Relaxed structures from a DFT study of an O vacancy near the interface of amorphous SiO2 on amorphous InGaZnO4

They can include metastable forms and reference structures, such as a clean host or a free molecule. Learned potentials proposed many of the starting structures, and made any amorphous part.

A periodic cell (Ga20In20O149Si35Zn20, charge +2), relaxed in r2SCAN:
244
Lattice="11 0 0 0 11 0 0 0 26.3236" pbc="T T T"
O 7.018 1.559 0.129
Si 9.282 9.909 0.104
O 7.604 9.571 0.287
Zn 0.758 5.748 0.439
Zn 8.935 1.999 0.519
O 4.691 2.603 0.541
O 1.7 7.486 0.503
O 9.633 0.321 0.708
Ga 6.357 10.98 0.723
O 2.097 2.636 0.786
O 2.148 10.44 0.803
O 10.245 8.845 0.935
O 8.539 5.959 1.08
Zn 3.556 3.613 1.743
Ga 1.136 8.876 1.754
In 7.274 4.545 1.936
O 0.589 4.921 2.141
In 9.159 7.559 2.09
In 1.915 1.062 2.218
O 8.855 3.132 2.228
O 6.062 10.723 2.483
O 4.29 5.202 2.556
O 2.691 8.433 2.837
Zn 4.606 9.326 2.786
Ga 10.565 3.606 2.894
O 6.076 2.878 3.109
O 0.766 10.283 3.087
O 10.924 7.528 3.201
O 0.357 2.015 3.272
O 3.494 10.89 3.279
O 3.221 2.496 3.48
Zn 3.583 6.806 3.483
O 8.187 8.541 3.598
Zn 7.86 2.288 3.738
O 6.951 5.412 3.805
Ga 5.299 4.429 3.859
Zn 7.35 10.211 3.948
In 5.027 1.14 3.962
Zn 0.698 5.871 3.957
O 5.098 8.001 4.148
Ga 2.231 9.832 4.169
O 8.579 0.665 4.385
O 10.204 4.465 4.537
In 10.697 0.568 4.683
Zn 6.791 7.364 4.717
O 2.388 6.1 4.875
In 9.884 8.165 4.968
Ga 2.639 2.187 5.237
O 5.973 10.704 5.214
O 1.817 0.539 5.374
O 7.299 3.013 5.58
O 4.786 4.605 5.556
In 8.262 4.884 5.593
O 8.393 6.917 5.699
O 2.727 8.966 5.688
O 10.793 9.772 5.786
O 4.374 1.91 5.922
Zn 4.933 9.146 5.991
O 0.159 6.889 6.126
O 10.195 1.809 6.348
O 1.881 3.548 6.254
Zn 10.881 3.629 6.317
Ga 3.122 4.986 6.278
In 8.058 1.214 6.531
Ga 1.882 7.5 6.47
Ga 5.595 3.394 6.798
O 6.167 7.874 6.986
O 8.282 10.299 7.236
O 9.511 4.74 7.326
In 2.018 10.427 7.266
O 3.011 6.382 7.419
O 6.709 4.801 7.565
O 4.227 10.067 7.625
Ga 4.541 0.869 7.694
O 6.189 1.708 7.665
Ga 10.155 6.507 7.67
Zn 10.131 9.708 7.675
O 4.042 3.88 7.947
Ga 7.525 8.746 7.865
O 2.768 1.26 8.088
O 1.507 8.54 8.114
O 9.234 8.001 8.209
Zn 10.447 1.612 8.415
Zn 5.69 6.549 8.383
O 8.556 2.16 8.494
Ga 2.444 2.999 8.502
O 0.359 10.93 8.495
Ga 7.992 3.956 8.668
O 0.607 3.186 8.793
O 0.459 6.026 8.875
In 2.317 6.954 9.404
Ga 6.758 1.435 9.509
O 4.365 7.591 9.496
O 6.904 9.145 9.57
O 4.996 0.676 9.723
Ga 10.811 4.554 9.768
In 4.792 9.561 9.802
O 6.637 3.278 9.928
Zn 4.848 4.072 9.913
O 8.979 4.893 9.932
Zn 0.929 9.657 10.056
O 3.153 2.982 10.279
O 6.299 6.072 10.383
O 3.499 5.517 10.58
O 2.843 10.09 10.749
O 7.668 0.687 10.895
O 10.304 10.363 10.867
In 3.142 1.088 11.046
In 8.367 9.631 10.974
O 1.383 7.988 11.071
Ga 7.941 5.833 11.22
Ga 4.796 6.699 11.317
O 9.784 2.539 11.421
O 0.563 4.941 11.395
Zn 2.389 4.236 11.557
O 8.964 7.3 11.655
Ga 10.577 0.911 11.871
In 7.759 2.619 11.89
O 1.279 1.607 11.992
O 4.803 8.497 11.997
O 5.698 2.494 12.326
In 0.155 6.905 12.364
O 7.609 4.63 12.576
Zn 10.565 3.846 12.67
In 2.712 8.916 12.732
O 7.616 9.47 12.897
O 3.606 1.089 13.099
O 4.591 5.714 13.056
O 9.925 0.061 13.437
O 2.208 6.856 13.361
Si 5.123 1.52 13.531
O 2.491 4.154 13.479
Ga 5.777 9.18 13.514
O 5.949 0.121 13.621
Zn 8.531 7.864 13.571
O 10.232 5.521 13.664
O 10.424 8.396 13.697
O 1.38 10.168 13.727
Zn 7.917 0.173 13.906
In 5.963 4.212 13.904
Si 3.139 5.622 13.883
In 1.908 2.033 14.024
O 8.226 2.107 14.044
Si 10.855 9.892 14.149
O 10.862 2.689 14.164
O 6.608 7.683 14.336
O 4.079 9.191 14.466
O 5.14 2.512 14.777
Si 9.475 2.573 15.007
Si 9.764 5.485 15.214
O 8.647 6.674 15.4
O 6.385 5.263 15.55
O 3.451 5.669 15.464
O 9.106 4.053 15.56
Si 6.988 6.715 15.595
O 10.426 10.048 15.723
O 2.082 2.034 16.001
Si 4.045 9.679 16.035
O 9.744 1.577 16.243
O 0.034 5.746 16.157
O 5.392 10.563 16.192
O 7.923 10.789 16.32
O 2.75 10.529 16.454
Si 9.528 0.027 16.639
O 4.396 3.715 16.997
Si 3.602 5.096 16.977
O 6.627 7.427 16.99
Si 6.53 0.171 17.136
Si 2.468 0.992 17.139
O 4.19 8.449 17.057
O 6.323 1.762 17.327
O 2.107 4.918 17.587
Si 0.617 5.532 17.636
Si 5.236 7.485 17.823
Si 4.978 2.512 17.874
O 4.456 6.086 17.936
O 3.804 1.4 17.988
O 1.27 0.878 18.224
O 9.871 10.805 18.191
O 0.664 7.002 18.314
O 10.637 4.58 18.512
O 6.537 10.474 18.59
Si 10.909 0.722 19.054
O 10.122 2.115 19.318
O 5.395 3.122 19.329
O 5.721 8.044 19.27
O 2.695 8.144 19.596
Si 1.264 7.395 19.743
Si 10.396 3.623 19.784
Si 5.947 9.572 19.78
O 4.467 10.008 20.298
O 3.139 3.962 20.39
O 0.237 0.045 20.476
O 0.269 8.407 20.516
Si 4.732 3.889 20.564
O 1.479 6.065 20.635
O 9.169 4.202 20.716
O 0.675 3.577 20.762
O 5.221 5.428 20.755
Si 3.421 8.904 20.835
Si 1.857 4.584 21.126
O 6.906 9.685 21.064
Si 0.69 9.756 21.318
O 2.276 9.701 21.65
O 4.105 7.742 21.765
O 5.059 3.102 21.937
Si 5.061 6.46 21.98
Si 8.877 4.019 22.283
O 6.556 6.994 22.26
O 6.168 0.828 22.48
O 7.644 3.034 22.533
Si 6.892 10.39 22.525
O 2.092 4.685 22.731
O 10.956 9.783 22.745
Si 6.185 2.388 22.822
O 8.955 8.054 22.843
O 8.461 10.665 22.866
O 10.211 3.563 23.071
O 8.505 5.431 23.109
Si 7.847 6.954 23.171
O 4.525 5.629 23.301
Si 9.497 9.524 23.317
O 6.227 9.456 23.643
Si 3.109 5.094 23.907
O 5.817 2.649 24.375
Si 10.648 3.599 24.625
O 0.871 2.594 24.848
O 2.527 6.361 24.761
O 7.458 6.976 24.777
O 3.169 3.795 24.908
O 9.622 9.554 24.913
O 2.849 9.134 25.028
O 2.947 0.976 25.149
O 10.793 5.146 25.214
O 9.269 3.219 25.438
In 8.498 5.235 25.444
In 5.997 8.479 25.356
Si 2.37 2.477 25.496
Si 2.927 7.63 25.706
Si 3.184 10.516 25.852
Si 5.976 2.767 25.963
O 4.455 7.471 26.244
O 4.804 10.331 26.239
O 6.765 4.191 26.29

A periodic cell (Ga20In20O149Si35Zn20), relaxed in r2SCAN:
244
Lattice="11 0 0 0 11 0 0 0 26.3236" pbc="T T T"
Si 8.871 9.675 0.13
O 6.756 4.512 0.208
O 8.049 0.091 0.27
O 4.506 10.345 0.275
O 6.301 1.955 0.441
O 4.362 3.962 0.382
O 1.007 7.636 0.455
O 7.717 8.565 0.514
Ga 6.147 0.149 0.638
Zn 8.428 1.99 0.622
Zn 0.357 5.779 0.648
In 5.072 5.987 0.647
O 2.027 2.53 0.695
O 3.604 7.471 0.767
O 1.858 10.475 0.821
O 9.466 5.902 1.271
O 9.983 9.406 1.274
Zn 2.936 3.969 1.937
Ga 0.801 8.96 1.895
O 9.045 3.034 2.111
In 8.888 7.631 2.109
In 1.859 1.111 2.236
O 1.023 4.804 2.236
Zn 4.418 9.432 2.393
O 6.046 10.768 2.411
O 4.337 5.465 2.595
Ga 10.605 3.683 2.856
O 2.423 8.554 2.886
O 6.019 2.923 3.137
O 10.795 7.633 3.172
O 0.654 10.446 3.193
O 3.458 10.98 3.232
O 0.471 2.174 3.429
O 3.162 2.603 3.376
Zn 3.549 7.064 3.516
Zn 7.859 2.547 3.565
Ga 5.57 4.612 3.698
O 8.111 8.588 3.779
Zn 7.336 10.349 3.824
In 5.013 1.252 3.885
O 7.028 5.736 3.946
Zn 0.689 6.024 3.946
O 5.025 8.305 3.992
Ga 2.192 9.954 4.171
O 8.554 0.833 4.269
O 10.216 4.638 4.457
In 10.648 0.685 4.695
Zn 6.669 7.501 4.766
O 2.393 6.247 4.867
In 9.901 8.311 4.974
Ga 2.573 2.308 5.124
O 6.057 10.941 5.201
O 1.818 0.641 5.382
O 4.785 4.67 5.388
O 7.319 3.175 5.538
In 8.283 5.071 5.525
O 2.723 9.095 5.689
Zn 4.917 9.39 5.8
O 4.301 2.008 5.861
O 10.78 9.906 5.858
O 0.234 7.042 6.124
O 8.595 7.08 6.062
O 1.851 3.678 6.151
Zn 10.859 3.739 6.224
Ga 3.148 5.05 6.165
O 10.145 1.933 6.317
In 7.946 1.266 6.371
Ga 1.958 7.599 6.465
Ga 5.603 3.504 6.651
O 6.123 7.974 6.738
O 8.211 10.367 7.183
In 1.988 10.544 7.239
O 9.493 4.805 7.303
O 3.189 6.475 7.352
O 4.257 10.179 7.531
Ga 4.526 0.99 7.584
O 6.157 1.835 7.587
O 6.62 4.919 7.553
Ga 10.053 6.671 7.558
Ga 7.537 8.719 7.72
Zn 10.051 9.889 7.709
O 4.026 3.983 7.883
Zn 5.304 6.614 7.958
O 2.786 1.332 8.138
O 1.635 8.638 8.156
Zn 10.431 1.738 8.33
O 8.515 2.203 8.409
O 9.256 8.17 8.379
O 0.356 0.048 8.494
Ga 2.489 3.083 8.523
Ga 7.971 4.026 8.575
O 0.649 3.277 8.768
O 0.43 6.161 8.78
Ga 6.818 1.462 9.401
In 2.323 6.997 9.388
O 4.413 7.61 9.444
O 6.866 9.108 9.424
In 4.793 9.609 9.639
O 5.056 0.712 9.671
Ga 10.818 4.679 9.66
O 6.682 3.288 9.899
Zn 4.945 4.211 9.857
O 8.976 4.872 9.909
Zn 1.002 9.668 10
O 3.254 3.052 10.285
O 6.257 5.939 10.519
O 3.455 5.605 10.584
O 2.912 10.118 10.723
O 7.723 0.655 10.791
In 8.405 9.547 10.751
O 10.35 10.288 10.827
In 3.261 1.124 11.007
O 1.434 8.007 11.094
Ga 7.947 5.782 11.222
O 0.573 4.946 11.327
Ga 4.806 6.721 11.309
O 9.839 2.476 11.389
Zn 2.416 4.267 11.551
O 9.001 7.238 11.62
Ga 10.654 0.856 11.79
In 7.804 2.614 11.785
O 1.357 1.552 11.961
O 4.799 8.468 12.036
O 5.781 2.451 12.337
In 0.199 6.871 12.341
Zn 10.6 3.803 12.61
O 7.713 4.574 12.606
In 2.759 8.908 12.732
O 7.605 9.432 12.682
O 3.681 1.085 13.101
O 4.615 5.686 13.084
O 10 0.02 13.372
O 2.241 6.845 13.391
O 2.504 4.148 13.486
Zn 8.562 7.887 13.478
Ga 5.835 9.167 13.495
Zn 7.993 0.162 13.55
Si 5.202 1.504 13.555
O 10.294 5.465 13.645
O 6.02 0.095 13.67
O 10.443 8.355 13.657
O 1.424 10.107 13.779
In 6.038 4.211 13.893
Si 3.171 5.607 13.912
In 1.958 2.006 14.006
O 8.287 2.036 13.977
O 10.915 2.639 14.126
Si 10.877 9.844 14.128
O 6.79 7.791 14.423
O 4.202 9.178 14.524
O 5.217 2.514 14.791
Si 9.523 2.481 14.959
Si 9.826 5.396 15.193
O 9.143 3.965 15.516
O 6.398 5.334 15.519
O 3.471 5.669 15.503
O 8.746 6.595 15.458
Si 7.105 6.734 15.642
O 10.35 9.96 15.672
O 2.11 1.977 16.003
O 0.126 5.597 16.12
Si 4.183 9.675 16.084
O 9.784 1.479 16.198
O 5.473 10.613 16.343
O 2.856 10.498 16.442
O 7.954 10.743 16.655
Si 9.561 10.949 16.679
O 4.451 3.748 17.037
Si 3.674 5.145 17.027
Si 2.569 0.95 17.129
O 6.755 7.405 17.073
O 4.323 8.457 17.128
Si 6.563 0.206 17.362
O 6.384 1.815 17.508
Si 0.648 5.498 17.632
O 2.187 5.005 17.678
Si 5.367 7.502 17.907
O 3.871 1.419 17.989
Si 5.005 2.566 17.962
O 4.567 6.106 17.992
O 10.087 10.65 18.173
O 1.464 0.727 18.28
O 0.54 7 18.253
O 10.702 4.509 18.502
O 6.452 10.582 18.865
Si 0.074 0.595 19.04
O 10.308 1.999 19.13
O 5.266 3.2 19.442
O 5.812 8.082 19.37
Si 10.463 3.471 19.714
Si 1.063 7.387 19.718
O 2.564 8.002 19.656
Si 5.831 9.603 19.982
O 4.268 9.903 20.306
O 0.319 0.043 20.536
O 0.109 8.454 20.468
O 9.115 3.772 20.557
O 3.127 4.292 20.603
O 1.106 6.047 20.601
Si 4.687 3.928 20.743
O 0.699 3.497 20.764
Si 3.301 8.755 20.889
O 5.417 5.356 21.065
Si 1.689 4.682 21.197
Si 0.601 9.708 21.382
O 6.556 9.751 21.422
O 4.077 7.638 21.792
O 2.162 9.492 21.765
O 4.872 2.957 22.023
Si 8.771 3.933 22.116
Si 5.004 6.393 22.235
O 8.545 5.521 22.321
O 7.448 3.112 22.521
O 1.743 4.946 22.793
O 6.386 6.99 22.845
O 8.814 8.112 22.779
O 10.841 9.773 22.793
Si 6.777 10.432 22.896
O 6.064 0.881 23.018
Si 6.043 2.489 23.026
O 8.388 10.705 22.967
O 10.007 3.484 23.066
Si 7.99 6.776 23.115
O 4.238 5.561 23.427
Si 9.383 9.511 23.386
Si 2.789 5.071 24.007
O 6.358 9.55 24.181
O 5.708 3.071 24.501
Si 10.406 3.324 24.627
O 2.783 3.588 24.673
O 8.031 6.571 24.72
O 0.569 2.217 24.819
O 9.509 9.457 24.998
O 2.843 0.863 25.126
O 2.383 6.252 25.069
O 2.697 9.028 25.169
O 10.755 4.765 25.337
In 6.276 7.861 25.34
Si 2.091 2.305 25.406
O 9.004 2.947 25.393
In 8.643 5.028 25.961
Si 2.446 7.62 25.99
Si 2.98 10.447 25.955
Si 5.724 3.317 26.1

A periodic cell (Ga20In20O149Si35Zn20, charge -1, net moment 1 μB), relaxed in r2SCAN:
244
Lattice="11 0 0 0 11 0 0 0 26.3236" pbc="T T T"
O 6.825 4.552 0.101
O 7.415 9.838 0.189
Si 9.095 10.022 0.166
O 4.468 10.402 0.334
O 6.528 1.894 0.371
O 4.503 3.914 0.434
O 1.07 7.603 0.504
O 9.482 0.495 0.558
Ga 6.151 0.121 0.73
Zn 8.634 2.134 0.689
O 2.035 2.574 0.66
Zn 0.413 5.745 0.664
In 5.258 6.04 0.716
O 1.796 10.523 0.737
O 3.711 7.596 0.852
O 9.738 8.977 1.246
O 9.557 5.824 1.298
Zn 2.979 3.951 1.874
Ga 0.52 8.768 2.006
In 1.685 1.088 2.132
In 8.573 7.406 2.217
Zn 4.099 9.271 2.192
O 8.978 3.164 2.268
O 1.045 4.818 2.303
O 6.114 10.996 2.529
O 4.336 5.471 2.586
Ga 10.567 3.765 2.925
O 2.176 8.456 2.931
O 5.977 2.984 3.142
O 0.491 10.415 3.133
O 3.337 10.893 3.082
O 3.088 2.544 3.263
O 10.567 7.559 3.282
O 0.429 2.201 3.446
Zn 3.408 6.997 3.477
Zn 7.787 2.562 3.637
In 4.864 1.273 3.685
Ga 5.566 4.653 3.731
O 4.86 8.289 3.839
O 7.055 5.768 4.017
Zn 0.607 6.056 4.021
O 7.983 8.651 3.954
Ga 2.073 9.961 4.119
Zn 7.173 10.398 4.052
O 8.439 0.86 4.418
O 10.167 4.696 4.549
Zn 6.47 7.526 4.64
In 10.58 0.697 4.668
O 2.323 6.259 4.912
Ga 2.487 2.333 5.016
In 9.781 8.38 5.06
O 1.831 0.628 5.298
O 5.61 10.936 5.282
O 4.809 4.82 5.423
O 7.289 3.225 5.611
O 4.321 2.192 5.65
In 8.211 5.172 5.686
O 2.634 9.094 5.653
Zn 4.698 9.189 5.732
O 10.815 9.943 5.856
O 1.841 3.692 6.082
Ga 3.13 5.057 6.174
O 0.156 7.105 6.186
O 10.214 1.961 6.319
Zn 10.852 3.802 6.254
O 8.547 7.215 6.379
In 8.061 1.379 6.502
Ga 1.897 7.609 6.485
Ga 5.58 3.532 6.643
O 6.025 7.921 6.616
Ga 4.678 0.78 6.895
O 8.217 10.308 6.981
In 1.996 10.564 7.232
O 9.51 4.87 7.365
O 3.14 6.484 7.364
O 4.241 10.089 7.52
O 6.118 1.724 7.591
O 6.644 4.94 7.572
Ga 7.564 8.638 7.558
Ga 10.064 6.767 7.693
Zn 10.045 9.976 7.697
O 3.009 1.307 7.844
O 4.051 4.009 7.85
Zn 5.277 6.62 7.912
O 1.642 8.649 8.183
Zn 10.488 1.789 8.354
O 8.58 2.26 8.4
O 0.39 0.097 8.498
Ga 2.599 2.947 8.463
Ga 7.972 4.024 8.608
O 9.323 8.318 8.55
O 0.754 3.274 8.729
O 0.439 6.168 8.841
O 6.846 9.086 9.242
Ga 6.606 1.401 9.435
In 2.352 6.968 9.401
O 4.434 7.563 9.451
In 4.773 9.584 9.566
Ga 10.867 4.631 9.65
Zn 4.929 4.192 9.838
O 6.643 3.248 9.864
O 5.06 0.573 10.011
O 9.018 4.786 9.954
Zn 1.007 9.611 9.988
O 3.272 2.95 10.243
O 6.335 5.932 10.546
In 8.43 9.517 10.544
O 7.79 0.648 10.637
O 3.514 5.535 10.573
O 2.867 10.056 10.741
O 10.38 10.249 10.827
In 3.3 1.048 11.088
O 1.449 7.938 11.098
Ga 8.01 5.742 11.25
O 0.612 4.879 11.326
Ga 4.857 6.681 11.303
O 9.898 2.41 11.379
Zn 2.442 4.184 11.505
O 9.095 7.167 11.614
In 7.854 2.56 11.705
Ga 10.711 0.795 11.795
O 1.404 1.511 12.001
O 4.81 8.417 12.034
O 5.847 2.425 12.343
In 0.228 6.818 12.35
O 7.615 9.416 12.501
Zn 10.609 3.764 12.601
O 7.796 4.497 12.596
In 2.774 8.864 12.707
O 4.673 5.646 13.069
O 3.741 1.078 13.172
Zn 8.056 0.113 13.44
O 2.565 4.107 13.45
O 2.285 6.799 13.372
Zn 8.6 7.947 13.373
Ga 5.866 9.162 13.431
O 10.049 10.972 13.386
O 6.098 0.067 13.647
Si 5.28 1.483 13.57
O 10.345 5.423 13.66
O 10.473 8.316 13.69
O 1.465 10.047 13.809
O 8.339 1.988 13.939
In 6.124 4.181 13.88
Si 3.224 5.567 13.88
In 2.001 2.018 14.02
O 10.952 2.622 14.128
Si 10.918 9.801 14.16
O 6.888 7.849 14.384
O 4.239 9.194 14.498
O 5.336 2.491 14.808
Si 9.548 2.458 14.937
Si 9.851 5.375 15.199
O 9.153 3.941 15.496
O 6.409 5.39 15.46
O 3.492 5.64 15.475
O 8.785 6.575 15.476
Si 7.155 6.769 15.602
O 10.394 9.952 15.706
O 2.181 2.043 16.01
Si 4.208 9.719 16.046
O 0.142 5.579 16.142
O 9.821 1.483 16.195
O 5.489 10.675 16.289
O 2.882 10.544 16.432
O 7.982 10.757 16.64
Si 9.59 10.959 16.685
O 4.495 3.762 17.033
Si 3.708 5.152 17.004
O 6.777 7.448 17.023
Si 2.603 0.995 17.129
O 4.351 8.51 17.104
Si 6.584 0.236 17.319
O 6.418 1.844 17.51
Si 0.689 5.516 17.645
O 2.228 5.021 17.674
O 4.597 6.139 17.942
Si 5.391 7.536 17.861
O 3.901 1.441 18.009
Si 5.039 2.586 17.973
O 1.458 0.811 18.248
O 10.095 10.715 18.197
O 0.594 7.023 18.26
O 10.757 4.539 18.538
O 6.444 10.591 18.8
Si 0.092 0.663 19.052
O 10.316 2.058 19.224
O 5.832 8.095 19.331
O 5.289 3.234 19.449
Si 1.101 7.432 19.727
O 2.604 8.042 19.667
Si 10.499 3.543 19.779
Si 5.872 9.614 19.939
O 4.327 9.919 20.343
O 0.398 0.09 20.526
O 0.143 8.509 20.46
O 9.158 3.936 20.601
O 3.155 4.362 20.598
O 1.13 6.108 20.637
Si 4.713 3.983 20.741
O 0.741 3.566 20.822
Si 3.343 8.779 20.913
O 5.457 5.403 21.05
Si 1.738 4.755 21.239
O 6.698 9.787 21.31
Si 0.638 9.756 21.386
O 4.111 7.653 21.803
O 2.194 9.514 21.782
O 4.88 3.032 22.034
Si 8.809 3.989 22.172
Si 5.073 6.432 22.241
O 7.466 3.167 22.499
O 8.626 5.542 22.581
O 1.839 5.044 22.83
O 6.461 7.024 22.8
O 8.884 8.167 22.793
O 10.854 9.866 22.779
Si 6.771 10.451 22.808
O 6.084 0.916 22.854
Si 6.068 2.512 22.993
O 10.06 3.454 23.042
O 8.364 10.722 23.058
Si 8.023 6.878 23.203
Si 9.424 9.568 23.432
O 4.34 5.599 23.45
Si 2.894 5.127 24.048
O 6.135 9.537 23.953
O 5.746 3 24.5
Si 10.471 3.404 24.609
O 2.875 3.636 24.685
O 0.631 2.293 24.771
O 8.027 6.818 24.83
O 9.578 9.483 25.032
O 2.889 0.909 25.085
O 2.557 6.28 25.169
O 2.747 9.045 25.197
O 10.86 4.867 25.252
Si 2.139 2.352 25.376
O 9.064 3.111 25.394
In 6.316 8.177 25.459
In 8.715 5.169 25.908
Si 2.962 10.505 25.943
Si 5.845 3.277 26.095
Si 2.517 7.667 26.067

A periodic cell (Ga20In20O149Si35Zn20, charge +2), relaxed in HSE06:
244
Lattice="11 0 0 0 11 0 0 0 26.3236" pbc="T T T"
O 4.443 3.049 0.004
Si 9.014 9.573 0.124
In 4.599 5.266 0.333
O 8.459 0.073 0.436
O 6.802 1.934 0.43
O 1.574 7.62 0.545
O 7.624 8.71 0.46
Zn 8.859 2.006 0.567
Zn 0.326 5.888 0.631
Ga 6.561 0.145 0.771
O 9.319 6.004 0.964
O 2.23 2.8 1.058
O 10.104 9.045 1.187
O 3.15 10.758 1.194
In 8.766 7.529 2.077
Ga 0.856 8.68 2.079
O 8.997 3.057 2.155
O 0.757 4.874 2.272
In 2.112 1.164 2.371
O 4.283 5.295 2.374
O 6.015 10.714 2.426
Zn 2.567 4.206 2.691
Zn 4.376 9.578 2.685
Ga 10.549 3.593 2.907
O 2.56 8.505 2.953
O 0.787 10.372 3.034
O 5.928 2.828 3.108
O 10.765 7.505 3.165
O 0.433 2.048 3.33
Zn 7.784 2.457 3.498
Ga 5.506 4.535 3.648
O 3.094 2.617 3.681
O 8.052 8.522 3.69
O 3.506 10.996 3.731
Zn 3.572 7.045 3.778
O 6.959 5.636 3.897
Zn 7.309 10.289 3.867
Zn 0.535 5.923 4.135
O 8.518 0.785 4.229
In 5.061 1.284 4.154
O 5.036 8.232 4.203
Ga 2.109 9.931 4.301
O 10.169 4.464 4.546
O 2.429 5.696 4.499
In 10.585 0.661 4.651
Zn 6.696 7.371 4.897
In 9.783 8.219 4.922
O 6.128 10.887 5.303
Ga 2.538 2.165 5.379
O 4.756 4.59 5.366
O 1.646 0.567 5.511
O 7.209 3.07 5.522
In 8.224 4.904 5.479
O 10.651 9.83 5.695
O 2.571 8.98 5.761
O 8.518 6.914 5.869
O 4.269 1.932 6.029
O 0.176 6.936 6.021
Zn 4.962 9.323 5.968
Ga 3.107 4.993 6.151
O 10.056 1.831 6.329
In 7.905 1.242 6.402
O 1.819 3.572 6.36
Zn 10.801 3.622 6.365
Ga 5.547 3.494 6.724
Ga 1.728 7.647 6.674
O 6.191 7.952 6.924
O 9.414 4.752 7.285
O 2.896 6.401 7.276
O 8.205 10.43 7.321
In 2.004 10.515 7.363
Ga 9.971 6.561 7.502
O 6.623 4.883 7.557
Zn 10.056 9.845 7.611
O 4.192 10.151 7.591
O 6.129 1.822 7.65
Ga 4.508 0.956 7.767
O 3.99 3.973 7.889
Ga 7.516 8.825 7.873
O 2.729 1.319 8.185
O 9.231 8.108 8.187
O 1.495 8.634 8.246
Zn 10.341 1.666 8.408
Ga 2.37 3.091 8.438
Zn 5.685 6.596 8.355
O 8.467 2.213 8.462
O 0.294 10.994 8.491
Ga 7.921 4.008 8.62
O 0.369 6.132 8.727
O 0.527 3.255 8.772
Ga 6.773 1.504 9.448
In 2.27 6.942 9.409
O 4.313 7.615 9.416
O 6.853 9.14 9.573
O 4.999 0.691 9.707
Ga 10.749 4.683 9.667
Zn 4.796 4.083 9.845
In 4.744 9.578 9.786
O 6.593 3.332 9.918
O 8.919 4.935 9.886
Zn 0.86 9.656 10.073
O 3.097 3.03 10.231
O 6.271 6.134 10.38
O 3.451 5.559 10.553
O 2.813 10.127 10.725
O 7.635 0.732 10.85
In 8.307 9.711 10.948
O 10.254 10.384 10.876
In 3.083 1.131 10.993
O 1.357 7.986 11.077
Ga 7.907 5.842 11.205
O 0.5 4.997 11.317
Ga 4.762 6.71 11.296
O 9.744 2.535 11.439
Zn 2.319 4.264 11.511
O 8.957 7.27 11.673
Ga 10.546 0.924 11.893
In 7.732 2.633 11.871
O 1.247 1.616 11.989
O 4.751 8.5 11.962
O 5.689 2.504 12.308
In 0.111 6.919 12.367
Zn 10.551 3.863 12.631
O 7.579 4.634 12.554
In 2.673 8.919 12.708
O 7.573 9.49 12.857
O 3.574 1.133 13.042
O 4.549 5.706 13.023
O 2.183 6.865 13.343
O 9.896 0.057 13.447
O 2.44 4.165 13.433
Si 5.092 1.53 13.491
Zn 8.499 7.886 13.541
Ga 5.745 9.189 13.475
O 5.907 0.13 13.603
O 10.287 5.511 13.699
O 10.391 8.402 13.705
O 1.349 10.153 13.707
Si 3.1 5.621 13.849
Zn 7.877 0.18 13.92
In 5.93 4.212 13.862
In 1.892 2.053 14.013
O 8.21 2.109 14.029
O 10.842 2.692 14.137
Si 10.831 9.892 14.148
O 6.593 7.71 14.323
O 4.057 9.209 14.421
O 5.099 2.521 14.734
Si 9.46 2.572 14.982
Si 9.753 5.478 15.224
O 3.398 5.642 15.43
O 8.622 6.659 15.36
O 9.09 4.047 15.544
O 6.349 5.271 15.489
Si 6.97 6.71 15.555
O 10.417 10.056 15.725
O 1.992 1.949 15.994
Si 4.031 9.655 15.997
O 9.73 1.586 16.229
O 10.959 5.744 16.246
O 5.378 10.528 16.19
O 7.905 10.814 16.279
O 2.74 10.486 16.447
Si 9.511 0.041 16.622
O 4.364 3.689 16.941
Si 3.567 5.065 16.933
O 6.611 7.388 16.965
O 4.167 8.391 16.969
Si 6.515 0.163 17.112
Si 2.422 0.933 17.136
O 6.27 1.743 17.32
O 2.085 4.845 17.557
Si 0.599 5.457 17.685
Si 4.921 2.498 17.844
Si 5.205 7.449 17.762
O 4.416 6.059 17.888
O 3.749 1.393 17.966
O 9.818 10.8 18.176
O 1.265 0.753 18.26
O 0.697 6.894 18.421
O 10.655 4.473 18.565
O 6.577 10.457 18.557
Si 10.906 0.59 19.092
O 5.669 8.04 19.198
O 5.312 3.143 19.284
O 10.215 2.009 19.454
O 2.726 8.191 19.58
Si 5.958 9.546 19.718
Si 1.414 7.268 19.797
Si 10.475 3.535 19.858
O 4.504 10.061 20.247
O 0.168 10.773 20.457
Si 4.837 3.836 20.634
O 1.892 5.922 20.551
O 5.036 5.445 20.715
O 0.403 8.135 20.714
O 0.78 3.556 20.792
O 9.291 4.094 20.847
Si 3.463 8.964 20.802
O 3.269 3.611 20.89
O 6.939 9.556 20.988
Si 1.979 4.483 21.255
Si 0.712 9.582 21.385
O 4.227 7.845 21.709
O 2.307 9.702 21.66
O 5.651 3.193 21.858
Si 5.054 6.488 21.935
O 6.62 6.762 22.206
O 6.271 0.682 22.418
Si 9.099 3.829 22.422
Si 6.931 10.206 22.467
O 8.067 2.627 22.664
Si 6.514 2.22 22.766
O 10.976 9.588 22.82
O 1.98 4.806 22.86
O 8.991 7.793 22.922
O 8.491 10.407 22.872
O 10.474 3.495 23.186
O 8.508 5.175 23.22
Si 7.851 6.697 23.202
O 4.404 5.806 23.299
Si 9.512 9.275 23.362
O 6.223 9.253 23.537
Si 2.917 5.545 23.917
O 6.053 2.481 24.296
O 2.351 6.973 24.449
Si 10.903 3.637 24.743
O 7.365 6.775 24.768
O 1.266 2.827 25.025
O 9.571 9.342 24.98
O 10.889 5.198 25.21
O 3.167 1.188 25.319
O 3.053 4.608 25.283
In 6.062 8.415 25.325
O 2.942 9.43 25.3
O 9.509 3.163 25.541
In 8.557 5.133 25.622
Si 2.733 7.882 25.726
Si 2.735 2.744 25.835
Si 5.972 2.928 25.81
O 5.248 10.414 25.975
Si 3.599 10.774 25.979
O 6.514 4.467 26.079
O 4.314 7.359 26.169
